Relaxed crystal structures

FeGa2Al (P42/mnm), relaxed in r2SCAN:
{"group": "P4_2/mnm", "cell": {"a": 6.224, "c": 6.373}, "sites": [["Fe", "4f", 0.3452, 0.3452, 0], ["Al", "4c", 0, 0.5, 0], ["Ga", "8j", 0.1559, 0.1559, 0.2627]]}

Fe2Ga5Al (P21), relaxed in r2SCAN:
{"group": "P2_1", "cell": {"a": 6.181, "b": 6.182, "c": 6.48, "beta": 90.16}, "sites": [["Fe", "2a", 0.0922, 0, 0.2499], ["Fe", "2a", 0.406, 0.3138, 0.2491], ["Ga", "2a", 0.0951, 0.3122, 0.4859], ["Ga", "2a", 0.2477, 0.6564, 0.2488], ["Ga", "2a", 0.2518, 0.653, 0.7513], ["Ga", "2a", 0.4025, 0.0018, 0.0118], ["Ga", "2a", 0.4058, 0.0016, 0.4867], ["Al", "2a", 0.0916, 0.3128, 0.0168]]}

Fe3Ga2Al6 (P-1), relaxed in r2SCAN:
{"group": "P-1", "cell": {"a": 6.374, "b": 6.472, "c": 8.647, "alpha": 78.84, "beta": 89.78, "gamma": 61.01}, "sites": [["Fe", "2i", 0.0818, 0.5048, 0.7486], ["Fe", "2i", 0.2599, 0.8251, 0.5885], ["Fe", "2i", 0.4085, 0.8328, 0.0845], ["Ga", "1a", 0, 0, 0], ["Ga", "1f", 0.5, 0, 0.5], ["Ga", "2i", 0.243, 0.5653, 0.2226], ["Al", "2i", 0.0153, 0.2856, 0.5369], ["Al", "2i", 0.1323, 0.0402, 0.2974], ["Al", "2i", 0.2024, 0.2886, 0.0376], ["Al", "2i", 0.3303, 0.6239, 0.8771], ["Al", "2i", 0.3316, 0.0421, 0.7947], ["Al", "2i", 0.4474, 0.3759, 0.6179]]}

FeGa2Al (P-421m), relaxed in r2SCAN:
{"group": "P-42_1m", "cell": {"a": 6.18, "c": 6.462}, "sites": [["Fe", "4e", 0.3436, 0.8436, 0.7509], ["Ga", "4d", 0, 0, 0.248], ["Al", "4e", 0.1569, 0.6569, 0.0159], ["Ga", "4e", 0.1554, 0.6554, 0.4868]]}

Fe8Al18Si5 (R-3), relaxed in r2SCAN:
{"group": "R-3", "cell": {"a": 10.64, "c": 12.682}, "sites": [["Fe", "3a", 0, 0, 0], ["Fe", "3b", 0, 0, 0.5], ["Fe", "18f", 0.0272, 0.2583, 0.2581], ["Al", "18f", 0.0169, 0.1573, 0.6583], ["Al", "18f", 0.0412, 0.2544, 0.4579], ["Al", "18f", 0.095, 0.5421, 0.729], ["Si", "6c", 0, 0, 0.1793], ["Si", "9d", 0.5, 0, 0.5]]}

Fe7Ga4Al20 (Pm-3), relaxed in PBEsol:
{"group": "Pm-3", "cell": {"a": 7.558}, "sites": [["Ga", "1a", 0, 0, 0], ["Fe", "1b", 0.5, 0.5, 0.5], ["Fe", "6f", 0.1978, 0, 0.5], ["Al", "12j", 0, 0.1813, 0.3108], ["Al", "8i", 0.3212, 0.3212, 0.3212], ["Ga", "3c", 0, 0.5, 0.5]]}

Fe7Ga4Al20 (Pm-3), relaxed in r2SCAN:
{"group": "Pm-3", "cell": {"a": 7.557}, "sites": [["Ga", "1a", 0, 0, 0], ["Fe", "1b", 0.5, 0.5, 0.5], ["Fe", "6f", 0.1978, 0, 0.5], ["Al", "12j", 0, 0.1811, 0.3101], ["Al", "8i", 0.3211, 0.3211, 0.3211], ["Ga", "3c", 0, 0.5, 0.5]]}

Fe7Ga12Al12 (Pm-3), relaxed in r2SCAN:
{"group": "Pm-3", "cell": {"a": 7.578}, "sites": [["Ga", "1a", 0, 0, 0], ["Fe", "1b", 0.5, 0.5, 0.5], ["Fe", "6f", 0.1975, 0, 0.5], ["Al", "12j", 0, 0.1819, 0.3104], ["Ga", "8i", 0.3197, 0.3197, 0.3197], ["Ga", "3c", 0, 0.5, 0.5]]}

Fe7Ga5Al19 (R3), relaxed in r2SCAN:
{"group": "R3", "cell": {"a": 10.699, "c": 13.061}, "sites": [["Fe", "9b", 0.2695, 0.2338, 0.2326], ["Fe", "9b", 0.7332, 0.7675, 0.767], ["Fe", "3a", 0, 0, 0.4996], ["Ga", "3a", 0, 0, 0.001], ["Ga", "9b", 0.5056, 0.0099, -0.005], ["Ga", "3a", 0, 0, 0.319], ["Al", "9b", 0.7759, 0.0435, 0.0431], ["Al", "9b", 0.2242, 0.9583, 0.9567], ["Al", "9b", 0.018, 0.1646, 0.1643], ["Al", "9b", 0.9831, 0.837, 0.8363], ["Al", "3a", 0, 0, 0.6783], ["Al", "9b", 0.8814, 0.763, 0.4364], ["Al", "9b", 0.1201, 0.2396, 0.5566]]}

Fe7Ga5Al19 (Pm), relaxed in r2SCAN:
{"group": "Pm", "cell": {"a": 7.563, "b": 7.551, "c": 7.563, "beta": 90.1}, "sites": [["Ga", "1a", 0, 0, 0], ["Fe", "1b", 0.4993, 0.5, 0.4992], ["Fe", "1a", 0.1969, 0, 0.5023], ["Fe", "1a", 0.8016, 0, 0.4996], ["Fe", "2c", 0.5012, 0.1979, -0.0009], ["Fe", "1b", 0.0023, 0.5, 0.1976], ["Fe", "1b", -0.0016, 0.5, 0.8017], ["Al", "2c", -0.0009, 0.1813, 0.3104], ["Al", "2c", -0.0005, 0.1811, 0.69], ["Al", "2c", 0.1807, 0.3105, -0.0017], ["Al", "2c", 0.8191, 0.3102, 0.0003], ["Ga", "1a", 0.3153, 0, 0.1853], ["Al", "1a", 0.6919, 0, 0.1809], ["Al", "1a", 0.3089, 0, 0.8202], ["Al", "1a", 0.6902, 0, 0.8194], ["Al", "2c", 0.3189, 0.3214, 0.3204], ["Al", "2c", 0.6775, 0.3203, 0.3213], ["Al", "2c", 0.3205, 0.3203, 0.6775], ["Al", "2c", 0.6783, 0.3216, 0.6798], ["Ga", "1a", 0.4999, 0, 0.5045], ["Ga", "1b", -0.0019, 0.5, 0.4999], ["Ga", "1b", 0.4995, 0.5, 0.0021]]}

Fe7Ga5Al19 (R-3), relaxed in r2SCAN:
{"group": "R-3", "cell": {"a": 10.723, "c": 13.06}, "sites": [["Fe", "3a", 0, 0, 0], ["Fe", "18f", 0.0349, 0.2691, 0.2671], ["Ga", "6c", 0, 0, 0.1796], ["Ga", "9d", 0.5, 0, 0.5], ["Al", "3b", 0, 0, 0.5], ["Al", "18f", 0.0175, 0.1638, 0.6646], ["Al", "18f", 0.0425, 0.267, 0.4567], ["Al", "18f", 0.0952, 0.548, 0.7266]]}
